Relaxed surfaces of LaNi2As2 (I4/mmm)

Miller indices refer to the conventional cell with roughly a = 4.1 Å, c = 10.0 Å. A slab's termination, or an adsorbate's site, needn't be the most stable one. Unless it was free, the lattice is the bulk crystal's, which may come from another functional.

A (001) slab (8 As, 4 La and 8 Ni atoms), relaxed in RPBE:
20
Lattice="4.1688 0 0 0 8.3376 0 0 0 26.0147" pbc="T T F"
La 0 0 8.264
As 2.084 2.09 9.172
As 2.084 6.248 9.172
Ni 0 2.113 10.392
Ni 2.084 4.169 10.387
Ni 0 6.225 10.392
Ni 2.084 0 10.485
As 0 0 11.608
As 0 4.169 11.621
La 2.084 2.093 13.007
La 2.084 6.245 13.007
As 0 0 14.407
As 0 4.169 14.393
Ni 2.084 0 15.53
Ni 0 2.113 15.623
Ni 2.084 4.169 15.627
Ni 0 6.225 15.623
As 2.084 2.09 16.842
As 2.084 6.248 16.842
La 0 0 17.75

A (001) slab with S added as an adsorbate (16 As, 8 La, 16 Ni and 1 S atoms), relaxed in RPBE with the first 22 atoms held:
41
Lattice="8.3376 0 0 0 8.3376 0 0 0 26.0147" pbc="T T F"
La 0 0 7.014
La 4.169 0 7.014
As 2.084 2.09 7.922
As 6.253 2.09 7.922
As 2.084 6.248 7.922
As 6.253 6.248 7.922
Ni 0 2.113 9.142
Ni 4.169 2.113 9.142
Ni 2.084 4.169 9.137
Ni 6.253 4.169 9.137
Ni 0 6.225 9.142
Ni 4.169 6.225 9.142
Ni 2.084 0 9.235
Ni 6.253 0 9.235
As 0 0 10.358
As 4.169 0 10.358
As 0 4.169 10.371
As 4.169 4.169 10.371
La 2.084 2.093 11.757
La 6.253 2.093 11.757
La 2.084 6.245 11.757
La 6.253 6.245 11.757
As 4.173 0.104 13.216
As 8.326 0.101 13.214
As 4.206 4.235 13.164
As 8.305 4.233 13.163
Ni 2.086 4.032 14.263
Ni 2.079 8.15 14.253
Ni 6.249 8.228 14.315
Ni 4.234 2.215 14.419
Ni 8.281 2.211 14.418
Ni 4.217 6.327 14.355
Ni 8.286 6.324 14.355
Ni 6.256 4.113 14.457
As 2.087 1.972 15.429
As 2.083 6.112 15.441
As 6.256 1.987 15.638
As 6.252 6.231 15.639
La 0.147 8.295 16.806
La 4.023 8.295 16.806
S 2.085 8.188 18.665

A (001) slab (16 As, 8 La and 16 Ni atoms), relaxed in RPBE with the first 22 atoms held:
40
Lattice="8.3376 0 0 0 8.3376 0 0 0 26.0147" pbc="T T F"
La 0 0 7.014
La 4.169 0 7.014
As 2.084 2.09 7.922
As 6.253 2.09 7.922
As 2.084 6.248 7.922
As 6.253 6.248 7.922
Ni 0 2.113 9.142
Ni 4.169 2.113 9.142
Ni 2.084 4.169 9.137
Ni 6.253 4.169 9.137
Ni 0 6.225 9.142
Ni 4.169 6.225 9.142
Ni 2.084 0 9.235
Ni 6.253 0 9.235
As 0 0 10.358
As 4.169 0 10.358
As 0 4.169 10.371
As 4.169 4.169 10.371
La 2.084 2.093 11.757
La 6.253 2.093 11.757
La 2.084 6.245 11.757
La 6.253 6.245 11.757
As 0.001 4.205 13.144
As 4.17 4.205 13.144
As 4.168 0.063 13.168
As 8.336 0.063 13.168
Ni 2.083 8.238 14.281
Ni 6.252 8.233 14.281
Ni 0.001 2.171 14.401
Ni 4.169 2.171 14.401
Ni 2.086 4.132 14.372
Ni 6.255 4.125 14.373
Ni 0.001 6.283 14.37
Ni 4.166 6.283 14.37
As 2.085 2.047 15.584
As 6.254 2.044 15.583
As 2.084 6.2 15.613
As 6.253 6.196 15.611
La 4.17 8.319 16.505
La 8.337 8.319 16.505
